Relaxed surfaces of BiSc5Se4 (Immm)

Miller indices refer to the conventional cell with roughly a = 3.9 Å, b = 5.6 Å, c = 19.8 Å. A slab's termination, or an adsorbate's site, needn't be the most stable one. Unless it was free, the lattice is the bulk crystal's, which may come from another functional.

A (010) slab (4 Bi, 20 Sc and 16 Se atoms), relaxed in r2SCAN with the first 20 atoms held:
40
Lattice="3.9423 0 0 0 19.6699 0 0 0 23.3031" pbc="T T F"
Sc 0 0 10.251
Se 1.971 1.985 10.251
Sc 0 3.915 10.251
Se 1.971 5.809 10.251
Sc 0 7.655 10.251
Bi 1.971 9.835 10.251
Sc 0 12.015 10.251
Se 1.971 13.86 10.251
Sc 0 15.755 10.251
Se 1.971 17.685 10.251
Bi 0 0 13.052
Sc 1.971 2.18 13.052
Se 0 4.025 13.052
Sc 1.971 5.92 13.052
Se 0 7.85 13.052
Sc 1.971 9.835 13.052
Se 0 11.82 13.052
Sc 1.971 13.75 13.052
Se 0 15.644 13.052
Sc 1.971 17.49 13.052
Bi 0 0 7.059
Se 0 7.868 7.298
Se 0 11.801 7.298
Se 0 4.04 7.387
Se 0 15.63 7.387
Sc 1.971 9.835 7.503
Sc 1.971 2.115 7.664
Sc 1.971 5.977 7.693
Sc 1.971 13.693 7.693
Sc 1.971 17.555 7.664
Sc 0 3.858 15.61
Sc 0 7.72 15.639
Sc 0 11.95 15.639
Sc 0 15.812 15.61
Sc 0 0 15.801
Se 1.971 5.795 15.916
Se 1.971 13.875 15.916
Se 1.971 1.966 16.005
Se 1.971 17.703 16.005
Bi 1.971 9.835 16.244

A (105) slab (4 Bi, 20 Sc and 16 Se atoms), relaxed in r2SCAN with the first 20 atoms held:
40
Lattice="5.6021 0 0 -2.801 13.9234 0 0 0 23.5557" pbc="T T F"
Sc 0 10.959 10.235
Se 0 8.26 10.321
Se 0 2.768 10.398
Sc 0 5.526 10.372
Sc 2.801 8.338 10.399
Se 2.801 11.097 10.373
Bi 0 13.894 10.386
Sc 2.801 13.894 10.386
Sc 2.801 2.906 10.536
Se 2.801 5.605 10.45
Sc 0 8.168 13.019
Se 0 5.47 13.105
Sc 0 2.736 13.156
Se 2.801 2.814 13.235
Sc 2.801 5.548 13.184
Se 2.801 8.306 13.157
Bi 0 11.104 13.17
Sc 2.801 11.104 13.17
Se 2.801 13.901 13.183
Sc 2.801 0.115 13.321
Bi 2.801 2.799 7.048
Se 0 11.056 7.386
Se 2.801 8.34 7.485
Se 2.801 13.839 7.526
Se 0 5.589 7.582
Sc 0 13.785 7.613
Sc 0 2.792 7.808
Sc 0 8.335 7.792
Sc 2.801 11.076 7.813
Sc 2.801 5.642 7.872
Sc 0 5.432 15.684
Sc 2.801 8.283 15.748
Sc -2.801 13.921 15.743
Sc 2.801 2.74 15.764
Sc 0 11.213 15.943
Se 2.801 5.485 15.974
Se 2.801 11.159 16.03
Se 0 2.734 16.07
Se 2.801 0.018 16.169
Bi 0 8.275 16.508

A (001) slab (4 Bi, 20 Sc and 16 Se atoms), relaxed in r2SCAN:
40
Lattice="5.6021 0 0 0 7.8845 0 0 0 34.5699" pbc="T T F"
Bi 0 0 7.134
Sc 2.801 0 7.943
Se 2.801 2.062 9.488
Se 2.801 5.823 9.488
Sc 0 1.714 9.625
Sc 0 6.171 9.625
Se 0 3.942 11.281
Sc 2.801 0 11.362
Sc 2.801 3.942 11.421
Se 0 0 11.59
Sc 0 2.049 13.316
Se 2.801 1.975 13.275
Sc 0 5.836 13.316
Se 2.801 5.909 13.275
Sc 2.801 0 15.094
Sc 2.801 3.942 15.114
Se 0 0 15.265
Se 0 3.942 15.305
Sc 0 1.948 17.285
Bi 2.801 1.966 17.285
Sc 0 5.937 17.285
Bi 2.801 5.918 17.285
Se 0 0 19.305
Se 0 3.942 19.265
Sc 2.801 0 19.475
Sc 2.801 3.942 19.456
Sc 0 2.049 21.254
Se 2.801 1.975 21.295
Sc 0 5.836 21.254
Se 2.801 5.909 21.295
Se 0 0 22.98
Sc 2.801 3.942 23.148
Sc 2.801 0 23.208
Se 0 3.942 23.289
Sc 0 1.714 24.945
Sc 0 6.171 24.945
Se 2.801 2.062 25.082
Se 2.801 5.823 25.082
Sc 2.801 0 26.627
Bi 0 0 27.436

A (011) slab (6 Bi, 30 Sc and 24 Se atoms), relaxed in r2SCAN:
60
Lattice="3.9423 0 0 0 20.4521 0 0 0 31.0635" pbc="T T F"
Sc 1.971 10.137 7.621
Se 0 8.514 7.71
Se 1.971 19.093 8.13
Sc 1.971 7.124 8.936
Sc 0 17.541 8.886
Se 1.971 15.614 9.024
Se 0 5.272 9.111
Bi 0 1.519 9.772
Bi 1.971 11.838 9.818
Sc 1.971 3.646 9.938
Sc 0 14.029 9.889
Sc 0 9.618 10.42
Sc 1.971 20.02 10.652
Se 1.971 7.938 11.398
Se 0 18.203 11.399
Sc 0 6.058 11.801
Sc 1.971 16.269 11.765
Se 0 14.476 12.442
Se 1.971 4.239 12.478
Sc 0 2.257 12.724
Sc 1.971 12.521 12.691
Se 1.971 0.409 13.348
Se 0 10.622 13.259
Sc 1.971 8.772 13.914
Sc 0 19.016 13.956
Se 1.971 17.168 14.441
Se 0 6.945 14.472
Sc 1.971 5.17 15.025
Sc 0 15.386 14.99
Bi 0 3.076 15.549
Bi 1.971 13.288 15.515
Sc 0 11.194 16.039
Sc 1.971 0.978 16.073
Se 1.971 9.419 16.592
Se 0 19.648 16.623
Sc 1.971 17.8 17.108
Sc 0 7.592 17.15
Se 0 15.955 17.716
Se 1.971 5.742 17.804
Sc 1.971 14.107 18.339
Sc 0 3.843 18.373
Se 1.971 1.888 18.621
Se 0 12.125 18.586
Sc 0 0.095 19.299
Sc 1.971 10.306 19.263
Se 0 8.426 19.666
Se 1.971 18.613 19.665
Sc 0 16.796 20.411
Sc 1.971 6.746 20.644
Sc 0 12.718 21.126
Sc 1.971 2.335 21.174
Bi 0 4.526 21.245
Bi 1.971 14.845 21.292
Se 0 0.75 22.039
Se 1.971 11.092 21.953
Sc 0 9.24 22.127
Sc 1.971 19.275 22.177
Se 0 17.723 22.933
Sc 0 6.227 23.443
Se 1.971 7.85 23.354
